Relaxed point defects in Nd3TaO7 (C2221)

Each is one defect in a periodic cell, named by the atoms that it adds and removes. Nearby atoms may have rearranged, and its site needn't be the most stable one. Unless it was free, the lattice is the bulk crystal's, which may come from another functional.

One O vacancy (Nd18O41Ta6), loosely relaxed in r2SCAN:
65
Lattice="3.8834 -5.4315 -7.6643 3.8834 5.4315 -7.6643 7.7667 0 7.6643" pbc="T T T"
Nd 8.016 -0.013 -11.493
Nd 5.756 2.58 -9.689
O 7.772 -1.506 -9.59
O 11.637 0.636 -9.585
O 7.774 1.375 -9.567
Nd 5.945 -2.924 -9.514
O 10.289 -1.369 -7.958
O 6.419 4.054 -7.944
O 5.439 -1.315 -7.838
Ta 3.905 0.008 -7.67
Nd 7.521 -0.014 -7.667
Ta 11.632 0.006 -7.673
Nd 15.267 -0.004 -7.656
O 5.448 1.306 -7.496
O 6.397 -4.09 -7.374
O 10.279 1.368 -7.389
O 3.881 -3.969 -5.758
Nd 9.839 -2.506 -5.802
O 7.787 1.49 -5.773
Nd 5.97 2.901 -5.817
Nd 5.713 -2.569 -5.718
O 7.761 -1.412 -5.731
O 3.985 -0.709 -5.699
O 11.644 -0.629 -5.746
Nd 9.579 2.927 -5.691
O 3.887 3.99 -5.729
O 9.134 -4.07 -4.122
O 5.383 1.177 -4.105
O 13.033 1.357 -4.123
O 6.222 -4.115 -3.999
O 2.277 1.308 -3.954
O 10.14 1.335 -4.004
Ta 3.844 0.052 -3.894
Nd 8.036 0.041 -3.841
Ta 11.673 0.006 -3.832
O 2.211 -1.255 -3.738
O 6.233 4.104 -3.668
O 10.118 -1.298 -3.645
O 13.019 -1.357 -3.536
O 9.153 4.086 -3.529
Nd 9.556 -2.901 -1.966
O 7.722 -1.478 -1.964
Nd 5.699 2.498 -1.969
O 11.615 -4.024 -1.897
Nd 5.928 -2.908 -1.861
O 11.657 0.623 -1.901
O 3.864 0.711 -1.924
O 7.797 1.421 -1.899
O 11.658 3.942 -1.891
Nd 9.873 2.506 -1.835
O 10.295 -1.342 -0.274
O 5.43 -1.306 -0.176
O 9.304 4.117 -0.165
Ta 3.884 0 -0.054
Nd 7.514 -0.001 -0.002
O 9.293 -4.121 0.175
O 5.431 1.306 0.176
O 10.343 1.366 0.35
Nd 9.848 -2.505 1.868
O 7.754 -1.413 1.888
O 3.891 -0.616 1.908
O 7.762 1.486 1.899
Nd 9.555 2.932 1.984
Ta 3.9 -0.007 3.819
Nd 7.929 -0.008 3.834

One O vacancy (Nd18O41Ta6, charge +1, atomic moments summing to 0.4 μB), loosely relaxed in r2SCAN:
65
Lattice="3.8834 -5.4315 -7.6643 3.8834 5.4315 -7.6643 7.7667 0 7.6643" pbc="T T T"
Nd 8.011 -0.014 -11.492
O 7.775 -1.508 -9.581
O 11.645 0.638 -9.579
O 7.77 1.401 -9.579
Nd 5.709 2.531 -9.642
Nd 5.936 -2.899 -9.516
O 10.31 -1.372 -7.961
O 6.416 4.043 -7.939
O 5.424 -1.326 -7.843
Ta 3.886 0.005 -7.663
Nd 7.51 -0.01 -7.661
Ta 11.653 -0.003 -7.668
Nd 15.295 0.007 -7.666
O 5.442 1.293 -7.483
O 6.382 -4.09 -7.402
O 10.292 1.367 -7.378
Nd 5.728 -2.595 -5.753
Nd 9.839 -2.513 -5.805
O 7.788 1.492 -5.771
Nd 5.962 2.899 -5.809
O 3.884 -3.964 -5.745
O 7.755 -1.407 -5.73
O 3.973 -0.709 -5.689
O 11.652 -0.621 -5.747
Nd 9.581 2.927 -5.686
O 3.886 4.001 -5.739
O 9.142 -4.074 -4.123
O 5.347 1.187 -4.105
O 13.022 1.372 -4.112
O 6.225 -4.097 -3.985
O 2.318 1.344 -4.02
O 10.141 1.338 -4.003
Ta 3.766 0.099 -3.89
Nd 8.076 0.053 -3.852
Ta 11.676 0.007 -3.83
O 2.293 -1.268 -3.673
O 10.124 -1.296 -3.65
O 6.236 4.113 -3.661
O 13.028 -1.35 -3.544
O 9.165 4.096 -3.533
Nd 9.561 -2.888 -1.972
O 7.692 -1.481 -2.001
Nd 5.708 2.5 -1.967
O 11.626 -4.013 -1.924
O 3.869 0.61 -1.943
O 11.653 0.62 -1.895
O 7.797 1.415 -1.9
O 11.656 3.952 -1.906
Nd 5.968 -2.987 -1.798
Nd 9.867 2.51 -1.842
O 10.264 -1.33 -0.269
O 5.421 -1.316 -0.19
O 9.316 4.13 -0.178
Ta 3.882 -0.023 -0.024
Nd 7.516 -0.004 -0.004
O 9.31 -4.118 0.174
O 5.413 1.302 0.168
O 10.347 1.375 0.354
Nd 9.844 -2.517 1.868
O 7.762 -1.409 1.905
O 3.885 -0.615 1.913
O 7.767 1.487 1.899
Nd 9.541 2.974 1.947
Ta 3.902 -0.002 3.829
Nd 7.892 -0.012 3.833

One O vacancy (Nd18O41Ta6, charge -2), loosely relaxed in r2SCAN:
65
Lattice="3.8834 -5.4315 -7.6643 3.8834 5.4315 -7.6643 7.7667 0 7.6643" pbc="T T T"
Nd 8.03 -0.01 -11.498
Nd 5.698 2.509 -9.672
O 7.74 -1.483 -9.574
O 11.65 0.646 -9.582
O 7.779 1.413 -9.589
Nd 5.946 -2.92 -9.486
O 10.288 -1.357 -7.965
O 6.468 4.024 -7.983
O 5.389 -1.28 -7.728
Nd 7.468 -0.009 -7.677
Nd 15.263 -0.012 -7.669
Ta 11.637 -0.007 -7.644
O 5.412 1.325 -7.532
O 6.373 -4.117 -7.391
O 10.338 1.41 -7.385
Ta 3.848 0.042 -7.288
O 3.881 -4.016 -5.752
Nd 9.858 -2.474 -5.786
O 7.775 -1.399 -5.774
O 7.776 1.491 -5.818
Nd 5.922 2.862 -5.802
O 3.884 4.024 -5.752
Nd 5.688 -2.568 -5.704
O 11.635 -0.605 -5.749
Nd 9.561 2.952 -5.714
Ta 3.914 0.044 -4.214
O 9.07 -4.014 -4.117
O 5.464 1.284 -4.068
O 13.051 1.31 -4.103
O 6.188 -4.152 -3.982
O 10.075 1.316 -4.043
Nd 7.891 0.036 -3.859
O 2.346 1.327 -3.95
O 2.384 -1.28 -3.778
O 5.275 -1.341 -3.695
Ta 11.637 0.007 -3.726
O 6.21 4.106 -3.656
O 10.079 -1.292 -3.636
O 12.942 -1.415 -3.521
O 9.131 4.083 -3.537
Nd 5.674 2.474 -1.958
O 11.632 -4.022 -1.91
Nd 5.956 -2.873 -1.899
Nd 9.575 -2.875 -1.937
O 7.768 -1.456 -1.915
O 3.905 0.709 -1.911
O 11.634 0.707 -1.922
O 7.762 1.426 -1.924
Nd 9.853 2.474 -1.882
O 11.674 3.946 -1.928
O 5.451 -1.293 -0.198
O 9.321 4.106 -0.18
O 10.272 -1.344 -0.131
Ta 3.898 0.013 -0.109
Nd 7.642 0.039 0.022
O 9.339 -4.151 0.148
O 5.463 1.315 0.209
O 10.05 1.281 0.21
Nd 9.838 -2.575 1.869
O 7.758 -1.398 1.938
O 3.893 -0.614 1.915
O 7.755 1.488 1.987
Nd 9.628 2.834 1.964
Ta 3.893 -0.003 3.807
Nd 8.068 -0.009 3.843

One O vacancy (Nd18O41Ta6, charge -1, atomic moments summing to 0.7 μB), loosely relaxed in r2SCAN:
65
Lattice="3.8834 -5.4315 -7.6643 3.8834 5.4315 -7.6643 7.7667 0 7.6643" pbc="T T T"
Nd 8.02 -0.007 -11.489
Nd 5.695 2.507 -9.66
O 7.74 -1.482 -9.568
O 11.65 0.64 -9.582
O 7.773 1.413 -9.58
Nd 5.954 -2.922 -9.502
O 10.292 -1.358 -7.967
O 6.461 4.032 -7.988
O 5.378 -1.288 -7.737
Nd 7.466 0.001 -7.666
Nd 15.276 -0.013 -7.674
Ta 11.637 -0.006 -7.65
O 5.398 1.333 -7.502
O 6.381 -4.112 -7.399
Ta 3.845 0.026 -7.387
O 10.343 1.407 -7.374
O 3.882 -4.002 -5.752
Nd 9.842 -2.482 -5.795
O 7.766 -1.401 -5.773
O 7.779 1.494 -5.804
Nd 5.967 2.924 -5.811
Nd 5.717 -2.593 -5.701
O 11.646 -0.619 -5.744
Nd 9.572 2.948 -5.705
O 3.883 4.005 -5.749
O 9.068 -4.02 -4.127
Ta 3.92 0.027 -4.114
O 5.412 1.31 -4.102
O 13.04 1.315 -4.099
O 6.19 -4.148 -3.981
O 2.364 1.333 -3.993
O 10.083 1.316 -4.028
Nd 7.928 0.026 -3.86
O 2.391 -1.288 -3.764
O 5.25 -1.349 -3.676
Ta 11.631 0.006 -3.736
O 6.211 4.113 -3.655
O 10.081 -1.294 -3.639
O 12.948 -1.405 -3.513
O 9.126 4.078 -3.534
Nd 9.571 -2.898 -1.957
Nd 5.675 2.491 -1.97
O 11.641 -4.023 -1.919
Nd 5.961 -2.897 -1.88
O 7.767 -1.464 -1.916
O 3.903 0.68 -1.935
O 11.632 0.681 -1.901
O 7.765 1.42 -1.921
Nd 9.857 2.491 -1.867
O 11.675 3.949 -1.934
O 10.289 -1.353 -0.156
O 5.449 -1.295 -0.196
O 9.32 4.111 -0.181
Ta 3.902 0.008 -0.099
Nd 7.606 0.027 0.024
O 9.341 -4.148 0.146
O 5.451 1.315 0.193
O 10.112 1.307 0.261
Nd 9.812 -2.595 1.868
O 7.766 -1.402 1.934
O 3.884 -0.622 1.909
O 7.752 1.494 1.97
Nd 9.569 2.919 1.974
Ta 3.894 -0.005 3.814
Nd 8.068 -0.001 3.828

One O vacancy (Nd18O41Ta6, charge -4), loosely relaxed in r2SCAN:
65
Lattice="3.8834 -5.4315 -7.6643 3.8834 5.4315 -7.6643 7.7667 0 7.6643" pbc="T T T"
Nd 8.034 0.014 -11.515
Nd 5.692 2.495 -9.692
O 7.73 -1.469 -9.579
O 11.648 0.67 -9.582
O 7.783 1.406 -9.586
Nd 5.954 -2.935 -9.472
O 10.309 -1.347 -7.967
O 6.5 4.007 -7.99
O 5.36 -1.319 -7.771
Nd 7.385 -0.009 -7.689
Nd 15.26 0.007 -7.652
Ta 11.652 0.007 -7.639
O 5.395 1.342 -7.611
O 6.333 -4.147 -7.369
O 10.365 1.445 -7.383
Ta 3.846 -0.004 -7.139
O 3.883 -3.982 -5.753
Nd 9.889 -2.459 -5.777
O 7.803 -1.405 -5.797
O 11.6 -0.564 -5.759
O 7.756 1.477 -5.834
Nd 5.806 2.689 -5.778
O 3.88 4.041 -5.75
Nd 5.703 -2.521 -5.711
Nd 9.526 2.967 -5.72
Ta 3.922 -0.001 -4.363
O 9.041 -3.98 -4.118
O 10.044 1.323 -4.07
O 13.089 1.278 -4.126
O 6.175 -4.144 -3.981
O 5.494 1.297 -3.968
Nd 7.824 0.041 -3.863
O 2.379 1.344 -3.891
O 5.285 -1.37 -3.694
O 2.418 -1.323 -3.728
Ta 11.644 0.008 -3.738
O 6.201 4.122 -3.656
O 10.069 -1.286 -3.635
O 12.903 -1.434 -3.511
O 9.108 4.089 -3.532
O 11.621 0.762 -1.986
O 11.633 -4.03 -1.915
Nd 5.947 -2.864 -1.906
Nd 9.589 -2.862 -1.933
O 7.768 -1.451 -1.911
O 7.764 1.425 -1.921
Nd 5.664 2.475 -1.934
Nd 9.865 2.47 -1.902
O 11.682 3.959 -1.927
O 3.912 0.769 -1.845
O 5.457 -1.29 -0.2
O 9.328 4.119 -0.183
O 10.273 -1.386 -0.143
Ta 3.885 0.007 -0.097
Nd 7.684 0.046 0.03
O 9.354 -4.147 0.147
O 10.036 1.291 0.132
O 5.496 1.319 0.235
Nd 9.832 -2.521 1.873
O 3.929 -0.566 1.923
Nd 9.724 2.685 1.942
O 7.73 -1.402 1.96
O 7.772 1.477 2.006
Ta 3.878 0.008 3.803
Nd 8.156 -0.013 3.852

One O vacancy (Nd18O41Ta6, charge -3, atomic moments summing to 0.6 μB), loosely relaxed in r2SCAN:
65
Lattice="3.8834 -5.4315 -7.6643 3.8834 5.4315 -7.6643 7.7667 0 7.6643" pbc="T T T"
Nd 8.028 0.002 -11.501
Nd 5.693 2.502 -9.676
O 7.736 -1.476 -9.571
O 11.65 0.652 -9.583
O 7.781 1.41 -9.583
Nd 5.953 -2.929 -9.483
O 10.303 -1.358 -7.968
O 6.479 4.015 -7.985
O 5.375 -1.303 -7.75
Nd 7.419 -0.007 -7.678
Nd 15.263 -0.003 -7.663
Ta 11.645 -0.002 -7.643
O 5.406 1.337 -7.554
O 6.36 -4.129 -7.383
O 10.354 1.424 -7.381
Ta 3.847 0.014 -7.186
O 3.883 -4.002 -5.752
Nd 9.87 -2.467 -5.785
O 7.786 -1.398 -5.783
O 11.631 -0.601 -5.755
O 7.772 1.486 -5.824
Nd 5.891 2.813 -5.794
Nd 5.694 -2.544 -5.709
Nd 9.549 2.96 -5.715
O 3.882 4.034 -5.75
Ta 3.916 0.015 -4.316
O 9.052 -4.002 -4.125
O 10.065 1.317 -4.055
O 13.067 1.296 -4.113
O 6.18 -4.15 -3.982
O 5.47 1.301 -4.036
Nd 7.867 0.042 -3.865
O 2.358 1.336 -3.936
O 5.274 -1.36 -3.697
O 2.393 -1.304 -3.748
Ta 11.642 0.011 -3.726
O 6.201 4.114 -3.651
O 10.072 -1.289 -3.638
O 12.93 -1.424 -3.517
O 9.119 4.081 -3.534
Nd 5.666 2.469 -1.956
O 11.633 -4.025 -1.916
Nd 5.952 -2.864 -1.906
Nd 9.58 -2.865 -1.932
O 7.767 -1.451 -1.915
O 3.908 0.725 -1.887
O 11.628 0.727 -1.948
O 7.763 1.426 -1.922
Nd 9.862 2.469 -1.882
O 11.676 3.953 -1.929
O 5.457 -1.291 -0.196
O 9.329 4.113 -0.184
O 10.266 -1.365 -0.138
Ta 3.893 0.012 -0.11
Nd 7.666 0.044 0.028
O 9.348 -4.15 0.148
O 5.471 1.315 0.221
O 10.05 1.295 0.188
Nd 9.839 -2.545 1.874
O 7.748 -1.398 1.945
O 3.893 -0.614 1.92
O 7.759 1.485 1.993
Nd 9.655 2.791 1.958
Ta 3.886 -0.001 3.806
Nd 8.113 -0.012 3.843

One O vacancy (Nd18O41Ta6, charge +2), relaxed in HSE06:
65
Lattice="3.8834 -5.4315 -7.6643 3.8834 5.4315 -7.6643 7.7667 0 7.6643" pbc="T T T"
Nd 7.981 -0.064 -11.484
O 7.732 -1.58 -9.601
O 11.624 0.628 -9.595
Nd 5.799 2.516 -9.583
Nd 5.886 -2.935 -9.545
O 7.761 1.247 -9.509
O 10.287 -1.335 -7.941
O 6.444 4.049 -7.934
O 5.342 -1.355 -7.844
Nd 7.393 -0.084 -7.65
Ta 11.644 0.007 -7.678
Nd 15.275 0.025 -7.686
O 5.418 1.294 -7.504
O 6.335 -4.084 -7.405
O 10.394 1.455 -7.393
O 3.833 -3.989 -5.778
Nd 5.66 -2.644 -5.784
Nd 9.801 -2.461 -5.808
O 11.667 -0.583 -5.761
O 7.789 1.508 -5.807
Nd 5.981 2.913 -5.85
O 7.681 -1.423 -5.689
O 3.839 -0.666 -5.701
Nd 9.587 2.909 -5.72
O 3.888 3.963 -5.735
O 9.181 -4.084 -4.104
O 5.449 1.079 -4.054
O 13.009 1.447 -4.072
O 6.195 -4.089 -3.989
O 2.224 1.055 -4.012
O 10.138 1.351 -4.022
Nd 8.077 0.093 -3.863
Ta 7.729 -5.415 -3.833
Ta 11.687 0.025 -3.826
Ta 3.847 0.099 -3.824
O 10.123 -1.264 -3.659
O 6.24 4.104 -3.669
O 13.042 -1.354 -3.595
O 9.188 4.149 -3.57
O 3.848 -1.673 -3.214
O 7.582 -1.475 -2.082
O 11.758 3.959 -2.055
Nd 9.48 -2.814 -1.969
O 11.523 -3.982 -1.929
O 11.643 0.589 -1.904
O 3.866 0.76 -1.912
O 7.834 1.443 -1.891
Nd 5.709 2.532 -1.927
Nd 9.908 2.545 -1.878
Nd 5.853 -2.965 -1.782
O 10.145 -1.275 -0.273
O 5.416 -1.272 -0.188
O 9.346 4.159 -0.192
Ta 3.882 0.028 -0.013
Nd 7.509 0.024 -0.023
Ta 11.585 0.001 0.013
O 9.326 -4.088 0.144
O 5.401 1.336 0.188
O 10.344 1.427 0.305
Nd 9.773 -2.593 1.781
O 7.763 -1.36 1.945
O 3.866 -0.564 1.91
O 7.706 1.549 1.874
Nd 9.536 2.934 1.92
Nd 7.431 0.113 3.793

One O vacancy (Nd18O41Ta6, charge +1, atomic moments summing to 0.4 μB), relaxed in HSE06:
65
Lattice="3.8834 -5.4315 -7.6643 3.8834 5.4315 -7.6643 7.7667 0 7.6643" pbc="T T T"
Nd 8.069 -0.005 -11.493
Nd 5.716 2.542 -9.655
O 7.775 -1.518 -9.582
O 11.647 0.628 -9.575
O 7.777 1.395 -9.577
Nd 5.935 -2.878 -9.509
O 10.349 -1.392 -7.964
O 6.447 4.029 -7.952
O 5.438 -1.322 -7.836
Ta 3.884 0.006 -7.658
Nd 7.459 -0.003 -7.658
Ta 11.658 -0.01 -7.663
Nd 15.247 0.006 -7.669
O 5.456 1.295 -7.495
O 6.416 -4.078 -7.411
O 10.332 1.376 -7.361
O 3.888 -3.945 -5.753
Nd 5.741 -2.618 -5.773
Nd 9.835 -2.526 -5.81
O 7.783 1.511 -5.764
Nd 5.96 2.899 -5.827
O 7.757 -1.401 -5.745
O 3.978 -0.7 -5.683
O 11.654 -0.62 -5.744
Nd 9.583 2.913 -5.67
O 3.886 4.022 -5.737
O 9.113 -4.06 -4.128
O 5.301 1.236 -4.116
O 12.982 1.387 -4.119
O 6.215 -4.089 -3.975
O 10.109 1.326 -3.988
O 2.297 1.357 -4.008
Ta 3.756 0.13 -3.898
Nd 8.087 0.034 -3.846
Ta 11.668 0.008 -3.827
O 2.289 -1.263 -3.686
O 10.098 -1.293 -3.663
O 6.222 4.12 -3.677
O 12.986 -1.365 -3.537
O 9.126 4.079 -3.527
Nd 9.576 -2.881 -1.983
O 7.697 -1.519 -1.984
Nd 5.714 2.52 -1.974
O 11.632 -4.028 -1.926
O 3.872 0.606 -1.947
O 11.651 0.618 -1.892
O 7.789 1.397 -1.898
O 11.653 3.929 -1.911
Nd 5.983 -3.004 -1.762
Nd 9.853 2.515 -1.838
O 10.305 -1.353 -0.27
O 5.435 -1.323 -0.175
O 9.336 4.125 -0.163
Ta 3.884 -0.027 -0.029
Nd 7.463 -0.005 -0.004
O 9.326 -4.12 0.162
O 5.428 1.301 0.154
O 10.375 1.389 0.362
Nd 9.844 -2.528 1.863
O 7.76 -1.396 1.907
O 3.888 -0.606 1.909
O 7.766 1.506 1.901
Nd 9.545 2.969 1.954
Ta 3.904 0.001 3.827
Nd 7.954 -0.016 3.834

One O vacancy (Nd18O41Ta6), relaxed in HSE06:
65
Lattice="3.8834 -5.4315 -7.6643 3.8834 5.4315 -7.6643 7.7667 0 7.6643" pbc="T T T"
Nd 8.072 -0.009 -11.494
Nd 5.763 2.587 -9.697
O 7.774 -1.518 -9.592
O 11.641 0.625 -9.582
O 7.777 1.365 -9.567
Nd 5.947 -2.911 -9.511
O 10.325 -1.387 -7.962
O 6.458 4.038 -7.96
O 5.449 -1.313 -7.833
Ta 3.9 0.006 -7.671
Nd 7.466 -0.009 -7.666
Ta 11.634 0.003 -7.671
Nd 15.218 -0.002 -7.66
O 5.459 1.303 -7.501
O 6.429 -4.077 -7.38
O 10.317 1.377 -7.367
O 3.882 -3.95 -5.764
Nd 9.837 -2.516 -5.808
O 7.782 1.511 -5.766
Nd 5.97 2.904 -5.839
Nd 5.723 -2.587 -5.735
O 7.764 -1.404 -5.743
O 3.987 -0.697 -5.694
O 11.643 -0.626 -5.744
Nd 9.583 2.916 -5.677
O 3.89 4.01 -5.731
O 9.1 -4.053 -4.13
O 5.342 1.222 -4.115
O 12.991 1.372 -4.128
O 6.208 -4.109 -3.989
O 10.11 1.325 -3.989
Ta 3.845 0.074 -3.901
O 2.263 1.322 -3.943
Nd 8.055 0.026 -3.837
Ta 11.663 0.004 -3.832
O 2.217 -1.262 -3.742
O 10.09 -1.297 -3.658
O 6.217 4.109 -3.683
O 12.974 -1.375 -3.529
O 9.113 4.067 -3.522
Nd 9.568 -2.896 -1.978
Nd 5.707 2.515 -1.974
O 11.622 -4.037 -1.897
O 7.725 -1.511 -1.949
O 11.65 0.617 -1.899
O 3.869 0.706 -1.925
O 7.791 1.403 -1.898
O 11.66 3.92 -1.892
Nd 5.936 -2.916 -1.829
Nd 9.863 2.513 -1.83
O 10.329 -1.365 -0.273
O 5.444 -1.309 -0.162
O 9.323 4.117 -0.153
Ta 3.887 0 -0.056
Nd 7.462 0 -0.001
O 9.309 -4.123 0.164
O 5.444 1.308 0.165
O 10.372 1.378 0.359
Nd 9.844 -2.516 1.866
O 7.754 -1.398 1.891
O 3.893 -0.611 1.906
O 7.764 1.508 1.9
Nd 9.562 2.926 1.991
Ta 3.902 -0.005 3.817
Nd 7.998 -0.006 3.835

One O vacancy (Nd18O41Ta6, charge -1, atomic moments summing to 0.4 μB), loosely relaxed in HSE06:
65
Lattice="3.8834 -5.4315 -7.6643 3.8834 5.4315 -7.6643 7.7667 0 7.6643" pbc="T T T"
Nd 8.048 -0.016 -11.488
Nd 5.72 2.575 -9.675
O 7.77 -1.505 -9.573
O 11.655 0.623 -9.575
O 7.774 1.403 -9.575
Nd 5.911 -2.859 -9.488
O 10.36 -1.402 -7.972
O 6.49 4.023 -7.968
O 5.416 -1.273 -7.816
Nd 7.389 -0.014 -7.68
Nd 15.218 0.005 -7.658
Ta 11.668 -0.035 -7.619
O 5.387 1.342 -7.517
O 6.41 -4.086 -7.434
Ta 3.809 0.078 -7.411
O 10.365 1.402 -7.366
Nd 5.763 -2.661 -5.777
Nd 9.883 -2.493 -5.802
O 7.777 -1.398 -5.773
O 7.777 1.518 -5.816
Nd 5.944 2.885 -5.827
O 3.89 -3.993 -5.745
O 4.063 -1.003 -5.686
O 11.619 -0.59 -5.734
Nd 9.577 2.953 -5.713
O 3.902 4.028 -5.746
O 9.061 -3.998 -4.127
Ta 3.773 0.195 -4.13
O 5.436 1.162 -4.085
O 12.992 1.4 -4.091
O 6.182 -4.104 -3.954
O 10.086 1.34 -4.023
Nd 8.046 0.056 -3.878
O 2.194 1.375 -3.854
O 2.28 -1.224 -3.755
Ta 11.672 0.021 -3.73
O 6.215 4.108 -3.685
O 10.104 -1.281 -3.634
O 9.143 4.111 -3.568
O 13.007 -1.34 -3.546
O 7.699 -1.5 -1.992
O 3.891 0.686 -1.972
O 7.769 1.415 -1.957
Nd 5.693 2.483 -1.971
O 11.594 -4.008 -1.891
Nd 9.568 -2.85 -1.941
O 11.629 0.653 -1.876
Nd 9.844 2.514 -1.898
O 11.663 3.942 -1.902
Nd 6.001 -3.009 -1.756
O 5.451 -1.309 -0.202
O 10.205 -1.311 -0.161
O 9.349 4.125 -0.158
Ta 3.924 0.005 -0.131
Nd 7.641 0.04 -0.005
O 10.017 1.321 0.116
O 9.336 -4.125 0.164
O 5.464 1.316 0.157
Nd 9.846 -2.554 1.884
O 7.756 -1.388 1.906
O 3.895 -0.563 1.894
O 7.764 1.493 1.942
Nd 9.7 2.743 1.938
Ta 3.903 0.016 3.804
Nd 7.992 -0.005 3.859

One O vacancy (Nd18O41Ta6, charge -2), relaxed in HSE06:
65
Lattice="3.8834 -5.4315 -7.6643 3.8834 5.4315 -7.6643 7.7667 0 7.6643" pbc="T T T"
Nd 8.093 -0.015 -11.491
Nd 5.923 -2.877 -9.562
O 7.78 -1.466 -9.583
O 11.699 0.564 -9.6
O 7.751 1.377 -9.586
Nd 5.715 2.548 -9.635
O 10.311 -1.376 -7.947
O 6.359 3.984 -7.886
O 5.47 -1.308 -7.842
Nd 7.486 -0.01 -7.682
Ta 11.648 0.027 -7.697
Nd 15.311 0.013 -7.669
Ta 3.89 -0.032 -7.561
O 6.291 -4.194 -7.489
O 5.456 1.283 -7.473
O 10.358 1.388 -7.354
Nd 5.722 -2.609 -5.79
Nd 9.841 -2.495 -5.823
O 7.759 -1.411 -5.771
O 7.8 1.507 -5.786
Nd 5.984 2.89 -5.813
O 3.868 -3.962 -5.743
O 3.952 -0.676 -5.697
O 11.637 -0.625 -5.742
Nd 9.607 2.913 -5.665
O 3.909 4.006 -5.732
O 9.086 -4.057 -4.163
O 12.897 1.447 -4.146
O 6.213 -4.14 -4.006
O 5.495 1.06 -3.973
O 10.054 1.303 -3.966
O 2.232 1.374 -4.001
Nd 7.961 0.045 -3.841
Ta 11.633 0.02 -3.81
O 2.345 -1.288 -3.658
O 10.095 -1.322 -3.658
O 6.189 4.087 -3.695
O 13.029 -1.293 -3.555
Ta 4.028 -0.175 -3.6
O 9.068 4.018 -3.532
Nd 9.506 -2.931 -1.988
O 7.698 -1.482 -1.958
Nd 5.699 2.536 -1.963
O 11.59 -4.011 -1.933
Nd 5.774 -2.701 -1.922
O 11.658 0.623 -1.892
O 3.796 0.991 -1.947
O 7.8 1.419 -1.866
O 11.671 3.948 -1.922
Nd 9.864 2.518 -1.821
O 10.334 -1.388 -0.284
Ta 3.889 -0.083 -0.268
O 9.351 4.133 -0.159
O 5.501 -1.334 -0.055
Nd 7.453 0.016 0.019
O 5.423 1.279 0.117
O 9.335 -4.108 0.168
O 10.358 1.381 0.337
Nd 9.866 -2.507 1.874
O 7.8 -1.371 1.924
O 3.886 -0.652 1.885
O 7.747 1.523 1.875
Nd 9.585 2.921 2.005
Ta 3.9 -0.026 3.741
Nd 8.126 0.057 3.815

Ca in place of one Nd atom (CaNd17O42Ta6, charge +1), loosely relaxed in r2SCAN:
66
Lattice="3.8834 -5.4315 -7.6643 3.8834 5.4315 -7.6643 7.7667 0 7.6643" pbc="T T T"
Ta 11.607 0.008 -11.487
Nd 7.949 -0.1 -11.346
Nd 5.726 2.523 -9.65
O 7.752 -1.496 -9.551
O 11.665 0.618 -9.58
Nd 5.878 -2.918 -9.467
O 7.786 1.418 -9.508
O 10.311 -1.394 -7.922
O 5.436 -1.22 -7.875
O 6.244 4.191 -7.923
Ta 11.663 -0.015 -7.651
Ta 3.954 0.019 -7.647
Nd 7.524 0.026 -7.597
O 5.375 1.39 -7.432
O 10.311 1.364 -7.386
O 5.487 -4.025 -7.172
O 4.252 -3.71 -6.369
Nd 9.819 -2.515 -5.78
O 7.811 -1.306 -5.69
O 11.713 -0.629 -5.738
O 3.869 -0.53 -5.745
O 7.79 1.568 -5.738
Nd 9.651 2.924 -5.703
Nd 5.932 2.957 -5.725
O 3.838 4.101 -5.71
Ca 5.867 -2.386 -5.501
O 9.033 -4.038 -4.139
O 13.272 1.23 -4.13
O 10.217 1.329 -4.062
O 5.231 1.378 -4.051
O 6.14 -4.169 -3.989
O 2.313 1.308 -4.012
Ta 3.88 0.011 -3.811
Nd 8.077 0.037 -3.823
Ta 11.734 -0.012 -3.82
O 2.349 -1.344 -3.69
O 10.181 -1.294 -3.631
O 6.207 4.088 -3.573
O 9.119 4.081 -3.604
O 5.185 -1.356 -3.47
O 13.03 -1.416 -3.504
O 11.631 -4.083 -2.029
Nd 9.594 -2.976 -1.988
O 7.814 -1.508 -1.955
O 11.657 3.903 -2.032
Nd 6.005 -2.952 -1.903
O 3.738 0.626 -1.854
O 11.709 0.676 -1.931
O 7.766 1.396 -1.876
Nd 5.671 2.468 -1.882
Nd 9.828 2.544 -1.927
O 10.248 -1.318 -0.289
O 5.427 -1.244 -0.22
O 9.291 4.077 -0.225
Nd 11.455 5.284 -0.145
Ta 3.956 -0.141 0.004
Nd 8.144 -0.07 -0.04
O 9.351 -4.169 0.191
O 10.184 1.314 0.217
O 4.755 1.563 0.327
O 7.945 -1.518 1.843
O 7.732 1.438 1.828
Nd 9.971 -2.581 1.851
O 3.821 -0.658 1.908
Nd 9.562 2.911 1.951
Nd 8.061 -0.03 3.752
